Relaxed structures: amorphous SiO2/HfO2 with an oxide layer of 75% Sc and 25% Ce

Each slab has the added oxide between SiO2 below and HfO2 above. Learned potentials melted, quenched and relaxed it. DFT then relaxed only its middle, for up to 12 steps.

A slab (Ce2Hf24O109Sc6Si24), relaxed in r2SCAN:
165
Lattice="10.5 0 0 0 10.5 0 0 0 29" pbc="T T F"
O 2.996 5.014 5.05
O 5.246 6.572 5.391
O 5.366 3.873 5.451
Si 4.455 5.193 5.753
O 0.257 4.085 6.015
O 7.318 8.254 5.986
Si 1.819 4.564 6.118
O 7.016 1.911 6.19
O 10.146 8.079 6.34
Si 5.887 7.631 6.476
O 3.101 0.407 6.572
O 2.465 3.141 6.639
Si 5.922 2.995 6.711
O 4.772 8.794 6.729
O 1.563 6.036 6.781
Si 8.675 8.676 6.824
O 8.685 10.321 6.872
Si 8.118 1.306 7.224
Si 0.922 7.451 7.22
O 2.119 8.527 7.158
Si 3.167 1.871 7.319
O 9.255 2.443 7.335
Si 3.418 9.474 7.304
O 4.248 5.209 7.411
O 4.739 2.2 7.468
Si 10.026 3.853 7.468
O 6.521 4.073 7.802
O 6.17 6.789 7.849
O 9.201 5.213 7.869
O 8.483 7.932 8.249
Si 5.619 5.339 8.322
O 7.323 1.287 8.639
O 0.644 3.569 8.622
O 0.328 7.123 8.714
O 2.486 1.594 8.775
Si 9.276 6.598 8.768
O 3.622 9.763 8.907
Si 2.563 0.237 9.663
O 1.172 10.01 9.797
O 5.21 5.272 9.918
O 2.829 4.356 10.02
Si 7.551 0.7 10.111
Si 1.28 3.892 10.079
O 8.534 9.968 10.221
O 8.852 6.35 10.302
O 6.031 0.39 10.605
O 0.613 5.188 10.764
Sc 10.249 9.327 10.909
O 8.131 1.971 11.012
O 1.01 2.599 11.041
Si 3.949 5.058 10.99
O 3.354 0.522 11.081
Si 10.014 6.142 11.44
Si 4.799 10.412 11.466
O 3.535 6.531 11.661
O 4.741 8.829 11.693
O 0.004 7.574 11.966
O 0.166 0.21 12.22
O 4.052 4.091 12.299
Si 0.656 1.715 12.351
Si 8.377 1.83 12.584
O 9.447 5.205 12.647
Si 3.907 7.787 12.635
O 7.811 0.291 12.995
O 5.037 0.575 13.004
O 9.801 2.419 13.066
O 1.958 1.752 13.309
O 2.655 8.679 13.314
O 7.13 2.484 13.527
Si 6.476 0.954 13.662
Sc 3.026 3.42 13.842
O 4.836 7.384 13.911
Si 10.142 4.88 14.052
Sc 2.943 0.134 14.243
O 1.115 4.23 14.292
O 0.001 6.377 14.722
Sc 1.056 8.204 14.702
O 8.912 4.423 15.035
O 3.676 1.852 15.119
O 6.371 0.589 15.221
O 8.494 8.471 15.253
O 1.229 10.226 15.278
O 3.591 4.478 15.56
O 2.576 7.198 15.627
O 8.92 1.108 15.775
O 4.197 9.79 15.78
Hf 4.637 7.647 15.867
Sc 8.032 2.912 15.98
O 5.974 3.105 16.108
Ce 8.714 6.633 16.184
Hf 7.681 9.94 16.338
Ce 1.618 5.431 16.437
O 5.642 5.799 16.409
Si 4.944 4.344 16.496
Hf 4.824 1.206 16.551
O 0.186 8.01 16.627
Hf 0.188 0.673 16.713
O 6.3 8.476 16.814
O 0.522 2.515 17.084
O 10.233 5.231 17.245
O 6.489 0.43 17.792
O 8.419 3.43 17.907
O 4.368 3.679 17.898
O 4.019 7.631 17.937
O 9.064 10.228 17.866
O 3.793 0.472 18.114
O 8.684 7.39 18.204
Sc 5.116 9.344 18.407
Hf 10.422 8.569 18.537
O 1.084 10.282 18.454
O 1.798 4.699 18.606
Hf 0.004 3.585 18.782
O 1.251 7.381 19.299
Hf 7.852 0.508 19.625
O 1.597 2.345 19.579
Hf 3.248 3.678 19.589
Hf 2.586 0.562 19.7
O 6.748 5.621 19.677
Hf 3.109 7.216 19.653
O 6.621 9.107 19.741
Hf 7.64 3.834 19.752
Hf 7.604 7.387 19.838
O 6.737 2.05 19.915
O 9.342 2.017 20.018
O 9.445 4.934 20.039
O 3.794 9.093 20.117
O 4.021 1.924 20.239
O 3.965 5.477 20.202
O 9.254 8.924 20.214
O 2.861 0.232 21.809
O 8.112 0.232 21.798
O 2.862 3.71 21.808
O 8.113 3.709 21.8
O 2.875 7.22 21.804
O 8.126 7.22 21.795
O 0.142 0.222 22.005
O 5.39 0.222 22.004
O 0.142 3.715 22.005
O 5.391 3.715 22.004
O 0.153 7.218 21.995
O 5.401 7.219 21.992
Hf 4.274 1.969 22.295
Hf 9.526 1.968 22.288
Hf 4.286 5.468 22.286
Hf 9.538 5.466 22.282
Hf 4.285 8.97 22.288
Hf 9.538 8.969 22.28
Hf 1.616 0.22 23.396
Hf 6.869 0.221 23.387
Hf 1.617 3.715 23.395
Hf 6.869 3.715 23.388
Hf 1.624 7.217 23.389
Hf 6.875 7.218 23.38
O 8.171 8.972 23.749
O 0.468 1.968 23.818
O 2.912 1.971 23.777
O 5.721 1.97 23.817
O 8.162 1.97 23.767
O 0.479 5.471 23.812
O 2.92 5.467 23.759
O 5.73 5.473 23.808
O 8.17 5.467 23.75
O 0.478 8.965 23.811
O 2.92 8.971 23.76
O 5.731 8.966 23.81

A slab (Ce2Hf24O109Sc6Si24), relaxed in r2SCAN:
165
Lattice="10.5 0 0 0 10.5 0 0 0 29" pbc="T T F"
O 10.183 8.895 5.197
O 0.717 1.18 5.42
O 10.373 3.712 5.546
O 9.416 6.224 5.468
O 7.665 4.291 5.818
O 4.187 0.811 5.915
Si 0.645 10.102 5.892
O 5.076 3.48 5.96
Si 9.2 7.764 5.963
O 7.568 8.087 6.017
O 2.205 9.547 6.048
O 2.51 2.918 6.097
Si 9.216 4.729 6.122
Si 0.905 2.618 6.223
O 4.89 8.663 6.37
Si 3.995 2.358 6.489
O 5.842 6.102 6.527
Si 6.223 4.49 6.566
Si 3.746 9.859 6.588
Si 6.169 7.696 6.826
O 10.27 10.38 7.225
O 9.73 7.758 7.498
O 0.59 2.769 7.843
O 9.373 4.705 7.752
O 4.166 2.169 8.109
O 6.368 3.982 8.093
Si 9.988 9.17 8.239
O 3.679 10.112 8.209
O 6.127 0.39 8.39
O 6.428 7.874 8.449
Si 10.389 3.931 8.765
Si 4.596 0.791 8.871
O 0.977 9.071 8.859
O 8.571 9.499 8.916
O 1.167 4.821 9.153
Si 7.496 0.19 9.303
O 8.23 1.651 9.252
O 2.485 7.131 9.482
Si 5.993 4.398 9.608
O 5.591 5.922 9.856
Si 6.21 7.407 9.975
O 9.833 3.377 10.155
O 4.743 3.597 10.23
Si 1.803 5.859 10.194
Si 1.331 8.195 10.282
O 4.231 0.758 10.43
Si 8.357 2.772 10.426
O 7.328 3.993 10.393
Ce 1.641 0.773 10.544
O 5.127 8.434 10.586
O 0.666 6.797 10.926
O 7.547 7.335 10.88
O 7.111 10.479 10.855
O 2.561 9.012 11.079
O 0.158 9.266 11.107
O 2.751 5.08 11.251
O 2.733 2.455 11.447
Si 3.643 3.766 11.401
Si 4.011 8.569 11.729
O 0.544 1.286 11.946
O 8.2 2.145 11.888
Si 7.58 0.659 12.282
Si 7.945 7.006 12.454
Sc 4.399 1.176 12.569
O 4.081 7.209 12.628
O 8.2 5.463 12.742
Si 10.03 9.235 12.656
O 4.493 3.589 12.8
O 4.167 9.726 12.834
O 9.283 7.818 12.874
O 8.808 10.309 12.856
O 6.277 0.904 13.163
O 6.649 7.553 13.318
O 0.712 9.639 13.673
Sc 8.452 3.943 13.947
Si 5.187 7.127 13.863
O 2.956 1.207 14.029
Sc 0.818 1.228 14.08
O 9.643 2.391 14.195
Si 5.184 4.006 14.237
O 6.619 3.291 14.34
O 5.224 5.593 14.36
O 4.635 8.014 15.081
Ce 3.187 9.584 15.099
O 4.443 3.339 15.486
O 1.178 2.662 15.608
O 8.598 4.34 15.936
O 1.553 0.135 15.985
O 4.665 0.528 16.086
Sc 6.313 1.991 16.087
Sc 2.949 2.144 16.102
Sc 9.739 2.577 16.218
O 8.12 1.183 16.287
O 6.33 3.695 17.558
O 3.069 9.126 17.606
O 2.976 3.791 17.74
O 10.202 3.841 17.831
O 3.023 6.294 17.819
O 6.528 6.25 17.814
O 10.058 6.332 17.829
O 6.543 9.206 17.778
O 9.953 9.239 17.762
O 10.151 1.252 17.852
Hf 8.31 5.078 17.86
O 2.975 1.173 17.951
O 6.352 1.175 17.993
Hf 8.255 10.427 18.028
Hf 4.765 5.06 18.126
Hf 1.232 10.331 18.059
Hf 4.777 10.319 18.158
Hf 1.301 5.089 18.255
O 8.239 3.662 19.349
Hf 3.038 7.73 19.283
Hf 6.576 7.729 19.286
Hf 9.959 7.77 19.297
Hf 3.008 2.51 19.435
Hf 10.062 2.514 19.421
Hf 6.498 2.567 19.391
O 1.3 8.834 19.46
O 4.762 3.682 19.61
O 4.757 8.822 19.553
O 8.258 8.892 19.566
O 8.295 1.136 19.744
O 1.308 3.679 19.723
O 8.284 6.366 19.734
O 1.252 1.098 19.816
O 4.708 1.103 19.841
O 1.298 6.349 19.811
O 4.769 6.312 19.753
O 3.017 2.255 21.473
O 6.517 2.252 21.473
O 10.023 2.257 21.474
O 3.016 7.504 21.471
O 6.52 7.501 21.469
O 10.028 7.507 21.472
O 3.014 4.977 21.669
O 6.516 4.975 21.666
O 10.018 4.978 21.666
O 3.018 10.228 21.672
O 6.517 10.225 21.666
O 10.019 10.227 21.671
Hf 1.268 0.843 21.959
Hf 4.767 0.841 21.958
Hf 8.267 0.839 21.958
Hf 1.266 6.094 21.955
Hf 4.765 6.089 21.951
Hf 8.266 6.09 21.953
Hf 3.013 3.504 23.058
Hf 6.514 3.503 23.058
Hf 10.017 3.506 23.058
Hf 3.018 8.753 23.058
Hf 6.517 8.751 23.056
Hf 10.02 8.755 23.06
O 1.267 2.213 23.431
O 4.765 2.208 23.431
O 8.263 2.208 23.429
O 1.267 7.461 23.432
O 4.769 7.456 23.425
O 8.268 7.458 23.425
O 4.766 4.649 23.479
O 1.263 4.655 23.485
O 8.265 4.65 23.48
O 1.269 9.903 23.488
O 4.769 9.898 23.483
O 8.266 9.899 23.484

A slab (Ce2Hf24O109Sc6Si24), relaxed in r2SCAN:
165
Lattice="10.5 0 0 0 10.5 0 0 0 29" pbc="T T F"
O 1.71 0.561 5.251
O 2.025 3.406 5.378
O 2.77 6.049 5.641
O 9.518 6.581 5.631
O 8.828 3.955 5.689
O 10.242 9.147 5.725
O 4.935 7.755 5.754
O 2.35 8.626 5.759
Si 1.447 2 5.972
O 10.325 1.927 6.095
Si 1.227 9.735 6.094
O 7.623 1.511 6.199
Si 3.375 7.465 6.209
O 7.717 8.217 6.305
Si 2.111 4.739 6.355
Si 9.323 7.994 6.413
Si 8.882 2.516 6.466
Si 9.522 5.212 6.473
Si 6.15 8.318 6.725
O 5.924 9.937 6.818
O 0.576 4.932 6.853
Si 6.875 0.625 7.366
O 2.175 1.933 7.429
O 3.033 4.495 7.65
O 1.116 10.161 7.684
O 8.635 5.38 7.841
O 3.365 7.484 7.835
O 9.944 7.774 7.919
O 8.842 2.826 8.064
O 5.944 7.46 8.105
O 8.086 10.448 8.211
O 5.98 1.523 8.358
Si 1.67 0.915 8.581
Si 8.258 4.146 8.816
Si 4.543 7.228 8.924
O 6.67 3.954 9.039
Si 3.405 4.426 9.196
O 4.248 3.09 9.375
O 2.863 0.255 9.466
Si 5.781 2.664 9.497
Si 10.001 8.008 9.536
O 0.816 1.812 9.622
O 4.237 5.768 9.575
Si 8.269 10.393 9.839
O 9.627 9.521 9.935
O 2.123 4.129 10.162
O 9.075 4.301 10.166
O 0.975 7.725 10.226
O 4.624 8.252 10.17
O 6.902 9.675 10.429
O 8.909 7.157 10.473
O 8.526 1.219 10.686
Si 1.551 2.729 10.762
O 6.037 2.314 11.025
Si 2.987 0.269 11.084
Si 5.517 9.217 11.121
O 4.505 10.433 11.503
O 2.598 1.783 11.561
Si 9.638 4.101 11.605
O 1.916 9.729 11.729
O 0.421 3.172 11.818
Si 1.303 8.226 11.773
O 10.121 5.601 12.141
Si 9.191 7.028 12.079
Sc 7.496 1.89 12.187
O 10.29 8.193 12.479
O 5.885 8.504 12.534
O 8.589 3.613 12.73
O 2.258 7.331 12.731
O 8.088 6.731 13.216
O 7.275 0.54 13.611
Hf 6.475 8.031 14.319
Ce 9.829 4.927 14.38
O 4.097 3.412 14.579
Sc 2.436 7.102 14.654
O 4.86 6.784 14.78
O 0.43 6.607 14.894
O 0.698 3.401 14.997
O 8.268 8.629 15.01
Hf 7.731 0.146 15.41
O 6.614 4.201 15.39
O 8.474 2.312 15.489
O 1.81 8.749 15.483
Hf 4.821 4.968 15.578
Sc 10.221 8.474 15.623
O 1.753 1.1 15.748
Hf 2.627 2.913 15.701
O 5.98 9.507 15.758
O 9.713 10.468 15.846
O 2.728 5.044 16.084
Sc 10.412 1.852 16.202
Si 7.798 3.574 16.235
O 8.885 4.839 16.316
Ce 2.023 10.022 17.305
O 3.588 2.267 17.37
O 7.487 0.704 17.563
O 4.869 4.987 17.597
O 0.033 8.564 17.566
O 0.265 3.29 17.768
O 7.685 3.309 17.799
O 3.429 7.167 17.831
O 7.555 8.649 17.85
O 0.291 0.759 17.995
Hf 5.949 9.94 18.009
O 0.512 5.962 18.103
O 3.966 9.775 18.095
Hf 2.465 5.434 18.15
Sc 9.147 10.011 18.311
Hf 9.315 4.775 18.424
O 7.317 5.71 18.417
Si 5.872 5.031 18.865
Hf 3.887 2.334 19.365
O 2.703 3.906 19.377
Hf 0.387 7.593 19.446
O 1.899 8.988 19.449
Hf 0.326 2.15 19.476
Sc 7.414 2.178 19.47
Hf 7.476 7.524 19.502
Hf 3.716 8.07 19.545
O 5.67 0.97 19.607
O 5.746 3.581 19.574
O 5.739 8.698 19.606
O 9.174 8.705 19.82
O 9.129 0.941 19.89
O 2.206 1.257 19.876
O 9.24 3.471 19.862
O 5.481 6.212 19.928
O 9.225 6.227 19.923
O 2.222 6.484 19.975
O 0.403 2.186 21.588
O 3.909 2.183 21.594
O 7.409 2.19 21.599
O 0.408 7.432 21.584
O 3.918 7.431 21.589
O 7.424 7.438 21.593
O 0.413 4.904 21.786
O 3.914 4.904 21.79
O 7.413 4.91 21.796
O 0.411 10.159 21.778
O 3.916 10.155 21.781
O 7.414 10.159 21.788
Hf 2.162 0.771 22.067
Hf 5.664 0.774 22.08
Hf 9.162 0.778 22.073
Hf 2.163 6.017 22.071
Hf 5.664 6.022 22.078
Hf 9.166 6.025 22.075
Hf 0.409 3.434 23.177
Hf 3.91 3.433 23.181
Hf 7.411 3.44 23.186
Hf 0.414 8.686 23.168
Hf 3.916 8.685 23.172
Hf 7.419 8.687 23.178
O 2.154 2.137 23.543
O 2.164 7.389 23.537
O 5.669 7.39 23.548
O 5.657 2.14 23.555
O 9.162 2.144 23.551
O 2.161 4.58 23.605
O 5.658 4.583 23.61
O 9.163 4.588 23.607
O 9.174 7.394 23.55
O 2.165 9.831 23.592
O 5.664 9.831 23.602
O 9.167 9.837 23.6

A slab (Ce2Hf24O109Sc6Si24), relaxed in r2SCAN:
165
Lattice="10.5 0 0 0 10.5 0 0 0 29" pbc="T T F"
O 8.546 9.016 5.193
O 9.991 1.163 5.391
O 8.214 6.169 5.423
O 1.482 3.083 5.819
O 9.409 3.753 5.836
Si 9.007 10.452 5.945
O 6.736 4.058 6.019
Si 7.879 7.685 5.957
O 2.165 5.665 6.102
O 6.249 7.796 6.112
O 7.59 0.715 6.162
Si 10.462 2.546 6.18
Si 8.198 4.75 6.266
O 4.088 3.887 6.439
O 3.49 7.952 6.406
Si 2.477 4.132 6.587
O 5.176 10.099 6.628
Si 4.969 8.501 6.85
Si 2.273 7.023 7
O 0.841 7.789 7.05
Si 5.566 3.624 7.068
Si 6.334 0.602 7.18
O 9.816 9.944 7.27
O 5.664 2.043 7.38
O 8.616 7.689 7.395
O 10.492 2.224 7.762
Si 10.016 8.405 7.771
O 8.33 4.993 7.883
O 2.137 4.033 8.172
O 4.992 8.235 8.439
O 6.987 0.029 8.545
O 5.89 4.426 8.467
O 2.608 6.528 8.525
O 1.466 0.56 8.986
Si 7.31 4.896 9.147
Si 0.223 1.571 9.211
Si 3.714 7.632 9.298
O 10.296 8.036 9.369
O 2.944 9.042 9.552
Si 1.571 4.141 9.673
O 0.662 5.473 9.941
Si 2.57 0.034 10.031
O 7.055 6.259 9.955
O 9.579 0.855 10.061
O 3.676 1.242 10.132
O 0.635 2.879 10.113
O 7.776 3.743 10.2
Sc 7.807 10.487 10.235
Si 0.034 6.861 10.485
O 4.212 6.903 10.618
O 2.84 3.888 10.688
O 5.336 3.112 10.819
O 7.543 8.713 10.93
Si 3.837 2.577 11.057
Si 7.609 7.159 11.197
Si 6.849 3.002 11.32
O 9.173 6.663 11.336
O 1.981 10.36 11.505
O 7.368 1.496 11.562
O 1.123 7.358 11.682
Sc 4.591 6.739 12.454
O 3.525 2.403 12.604
O 6.747 6.852 12.583
O 7.047 3.79 12.725
O 10.049 10.039 12.791
Ce 9.436 1.597 12.9
O 0.535 4.966 12.933
Hf 1.253 9.234 12.873
Si 1.38 6.301 13.039
Sc 2.108 3.657 13.149
O 2.919 5.746 13.075
O 3.777 8.403 13.095
O 0.895 2.045 13.67
O 4.962 0.15 13.94
O 1.057 7.45 14.162
Si 6.894 3.742 14.35
Si 3.914 9.457 14.307
O 2.357 10.05 14.389
O 8.581 0.938 14.519
Sc 7.564 6.913 14.601
O 5.958 2.515 14.785
O 8.413 3.514 14.864
O 6.237 5.146 14.863
O 8.79 8.414 14.998
O 2.403 3.647 15.136
Si 5.342 1.102 15.222
O 9.189 6.028 15.298
Ce 1.856 1.445 15.627
O 4.316 8.848 15.729
Sc 8.51 10.077 15.934
O 3.943 1.367 16.009
Hf 10.462 7.482 16.086
O 6.348 0.228 16.163
O 6.54 7.355 16.287
Hf 9.372 4.38 16.383
Si 2.292 4.671 16.398
O 0.872 5.474 16.375
O 3.651 5.516 16.431
O 0.003 9.617 16.418
O 0.153 2.724 16.453
Hf 5.562 5.687 16.939
O 7.459 4.644 17.204
Hf 5.611 9.006 17.243
O 1.662 7.993 17.711
O 2.282 3.713 17.753
O 9.471 7.224 17.809
O 7.718 9.455 17.789
O 1.767 0.826 17.878
O 4.872 7.218 18.185
Hf 0.618 9.66 18.365
O 9.769 0.999 18.503
Hf 0.508 2.584 18.456
O 9.493 3.921 18.526
O 4.311 9.617 18.623
O 5.383 4.559 18.674
Hf 7.484 4.152 19.148
Hf 3.102 7.704 19.124
Hf 8.323 7.808 19.312
Sc 3.332 0.68 19.408
Hf 3.559 3.939 19.426
Hf 8.142 0.37 19.451
O 4.446 2.221 19.457
O 2.559 5.862 19.722
O 9.645 9.286 19.705
O 7.335 2.218 19.772
O 7.435 6.009 19.844
O 1.868 2.483 19.93
O 2.012 9.382 19.871
O 6.998 9.268 19.988
O 3.214 0.596 21.514
O 8.466 0.598 21.523
O 3.213 4.1 21.516
O 8.463 4.101 21.523
O 3.215 7.598 21.514
O 8.466 7.597 21.521
O 0.687 0.603 21.714
O 5.939 0.605 21.713
O 0.685 4.102 21.711
O 5.938 4.104 21.714
O 0.688 7.602 21.713
O 5.939 7.604 21.715
Hf 1.801 2.354 21.998
Hf 7.053 2.354 22.006
Hf 1.802 5.852 21.999
Hf 7.053 5.853 22.008
Hf 1.803 9.352 21.999
Hf 7.054 9.354 22.006
Hf 4.465 0.602 23.099
Hf 9.718 0.602 23.106
Hf 4.466 4.102 23.1
Hf 9.718 4.102 23.105
Hf 4.466 7.602 23.101
Hf 9.718 7.602 23.105
O 0.364 2.353 23.527
O 3.171 2.351 23.469
O 5.612 2.353 23.527
O 8.422 2.354 23.479
O 0.366 5.851 23.525
O 3.173 5.854 23.471
O 5.613 5.852 23.528
O 8.423 5.854 23.481
O 8.424 9.35 23.48
O 0.365 9.354 23.526
O 3.173 9.35 23.472
O 5.612 9.355 23.527

A slab (Ce2Hf24O109Sc6Si24), relaxed in r2SCAN:
165
Lattice="10.5 0 0 0 10.5 0 0 0 29" pbc="T T F"
O 1.194 2.421 5.17
O 9.444 0.815 5.529
O 3.773 2.955 5.595
O 1.853 4.984 5.553
O 1.628 7.661 5.648
O 5.391 8.342 5.804
O 7.312 9.922 5.829
O 5.031 0.62 5.944
Si 2.246 3.444 5.888
O 3.962 6.274 5.874
O 1.341 10.381 5.949
Si 0.433 1.247 5.992
O 9.752 8.802 6.118
Si 2.404 6.354 6.243
O 6.418 5.698 6.375
Si 0.856 8.887 6.386
Si 5.823 9.786 6.417
Si 8.786 10.09 6.381
Si 4.861 2.137 6.502
O 6.269 3.005 6.514
Si 5.295 6.881 6.518
Si 6.443 4.4 7.367
O 0.125 1.775 7.495
O 2.088 3.343 7.487
O 2.34 6.485 7.872
O 1.108 8.76 7.984
O 5.719 9.681 8.046
O 8.699 10.322 7.997
O 4.353 1.982 8.053
O 5.27 7.155 8.119
O 5.158 4.375 8.363
O 7.704 4.504 8.398
Si 0.986 2.712 8.475
Si 1.553 7.498 8.885
Si 5.941 8.342 8.975
O 0.121 3.906 9.122
Si 4.875 2.97 9.177
O 7.538 8.296 9.277
Si 8.461 9.636 9.444
O 1.612 1.784 9.613
O 6.261 2.221 9.552
O 0.515 6.557 9.651
Si 7.913 4.306 9.999
O 2.542 8.176 9.981
Si 0.069 5.113 10.229
O 5.123 8.558 10.333
O 9.788 9.26 10.312
O 3.522 0.181 10.383
O 7.704 0.196 10.433
O 8.52 2.819 10.41
O 3.86 2.89 10.41
O 8.974 5.383 10.518
Si 7.328 1.73 10.635
Si 2.812 1.632 10.682
Si 3.639 9.099 10.724
O 6.598 4.487 11.005
O 0.673 4.644 11.623
Si 9.937 9.328 11.929
O 6.751 2.074 12.132
O 2.319 1.738 12.169
O 3.519 8.9 12.318
Si 6.496 3.71 12.44
O 10.2 0.239 12.592
O 0.539 8.278 12.622
O 8.675 8.412 12.667
Sc 10.117 4.231 13.214
O 5.193 3.645 13.348
O 7.76 4.258 13.38
Sc 1.277 1.006 13.633
Si 9.889 7.605 13.572
Si 4.095 9.421 13.726
O 5.693 9.931 13.689
O 10.194 6.105 13.984
O 3.342 0.34 14.148
O 0.484 2.737 14.099
Ce 5.193 1.68 14.404
Sc 7.516 9.229 14.633
O 3.922 8.384 14.917
O 7.164 2.34 15.029
O 9.398 8.254 14.981
Si 7.673 3.884 15.053
O 9.249 4.152 15.358
O 8.474 0.084 15.72
O 0.773 0.659 15.785
Sc 0.013 2.697 16.125
O 6.827 4.666 16.127
O 6.728 8.26 16.117
O 5.454 0.563 16.191
Sc 10.382 5.968 16.319
O 1.121 4.368 16.43
Hf 10.238 9.544 16.361
O 0.9 7.801 16.477
Sc 4.865 9.158 16.453
Ce 7.329 0.897 17.61
O 8.717 2.726 17.629
O 8.68 6.142 17.733
O 8.799 9.265 17.837
O 3.328 9.547 17.866
O 3.243 2.526 18.009
O 6.071 2.687 18.028
O 3.181 6.08 18.016
O 0.742 2.398 18.086
Hf 7.211 4.402 18.15
O 6.052 6.132 18.166
Hf 7.289 7.768 18.244
O 6.046 9.458 18.185
O 0.774 9.713 18.173
Hf 2.054 4.298 18.348
O 0.712 6.032 18.253
Hf 1.987 7.753 18.332
Hf 2.113 0.832 18.461
O 8.758 0.813 19.489
Hf 9.83 2.559 19.549
Hf 4.715 2.565 19.569
Hf 4.606 6.081 19.594
Hf 9.783 6.058 19.639
Hf 9.836 9.563 19.646
O 8.699 4.321 19.656
Hf 4.679 9.577 19.669
O 3.526 4.309 19.801
O 8.68 7.778 19.825
O 3.488 7.858 19.79
O 3.471 0.782 19.873
O 5.967 0.844 20.018
O 0.763 4.224 20.008
O 6.028 4.319 19.996
O 0.75 7.859 20.008
O 0.772 0.833 20.081
O 6.028 7.822 20.056
O 4.861 2.567 21.711
O 10.111 2.568 21.709
O 4.86 6.07 21.709
O 10.11 6.07 21.708
O 4.86 9.567 21.708
O 10.11 9.57 21.707
O 2.139 2.561 21.905
O 7.388 2.562 21.906
O 2.138 6.06 21.905
O 7.389 6.06 21.907
O 2.138 9.561 21.905
O 7.388 9.561 21.904
Hf 1.025 0.811 22.194
Hf 6.275 0.81 22.193
Hf 1.026 4.311 22.193
Hf 6.276 4.312 22.194
Hf 1.026 7.811 22.191
Hf 6.276 7.811 22.193
Hf 3.611 2.56 23.295
Hf 8.862 2.562 23.295
Hf 3.611 6.06 23.294
Hf 8.862 6.061 23.293
Hf 3.612 9.559 23.293
Hf 8.861 9.561 23.294
O 2.466 0.81 23.719
O 4.907 0.813 23.665
O 7.716 0.811 23.718
O 10.157 0.816 23.667
O 2.465 4.31 23.72
O 4.906 4.315 23.666
O 7.716 4.311 23.722
O 10.157 4.316 23.663
O 2.466 7.81 23.717
O 4.907 7.816 23.666
O 7.717 7.811 23.719
O 10.157 7.816 23.664
